Relaxed crystal structures

Ca7PbO8 (Fm-3m), relaxed in r2SCAN:
{"group": "Fm-3m", "cell": {"a": 9.713}, "sites": [["Pb", "4a", 0, 0, 0], ["Ca", "4b", 0.5, 0.5, 0.5], ["Ca", "24d", 0, 0.25, 0.25], ["O", "8c", 0.25, 0.25, 0.25], ["O", "24e", 0.2592, 0, 0]]}

Ca7HgO8 (Fm-3m), relaxed in r2SCAN:
{"group": "Fm-3m", "cell": {"a": 9.602}, "sites": [["Hg", "4a", 0, 0, 0], ["Ca", "4b", 0.5, 0.5, 0.5], ["Ca", "24d", 0, 0.25, 0.25], ["O", "8c", 0.25, 0.25, 0.25], ["O", "24e", 0.2565, 0, 0]]}

Ba2Ca(O2)3 (C2/c), relaxed in r2SCAN:
{"group": "C2/c", "cell": {"a": 19.791, "b": 3.771, "c": 7.503, "beta": 101.75}, "sites": [["Ca", "4e", 0, 0.3817, 0.25], ["Ba", "8f", 0.161, 0.0027, 0.0774], ["O", "8f", 0.0254, 0.1112, 0.9636], ["O", "8f", 0.1206, 0.4989, 0.3057], ["O", "8f", 0.197, 0.4956, 0.3466]]}

BaCa3(O2)4 (P2/c), relaxed in r2SCAN:
{"group": "P2/c", "cell": {"a": 12.133, "b": 3.719, "c": 7.263, "beta": 91.73}, "sites": [["Ca", "2e", 0, 0.3817, 0.25], ["Ca", "4g", 0.2379, 0.8835, 0.4922], ["Ba", "2f", 0.5, 0.5026, 0.25], ["O", "4g", 0.0425, 0.1144, 0.9562], ["O", "4g", 0.2786, 0.6097, 0.199], ["O", "4g", 0.1936, 0.3837, 0.2879], ["O", "4g", 0.4388, 1.002, 0.4972]]}

Ca3Cd(O2)4 (P2), relaxed in r2SCAN:
{"group": "P2", "cell": {"a": 6.724, "b": 3.636, "c": 6.94, "beta": 117.36}, "sites": [["Cd", "1a", 0, 0.642, 0], ["Ca", "1c", 0.5, 0.1059, 0], ["Ca", "1b", 0, 0.3261, 0.5], ["Ca", "1d", 0.5, 0.8269, 0.5], ["O", "2e", 0.2541, 0.1135, 0.1627], ["O", "2e", 0.7459, 0.824, 0.3333], ["O", "2e", 0.7558, 0.6032, 0.1565], ["O", "2e", 0.2475, 0.3254, 0.3445]]}
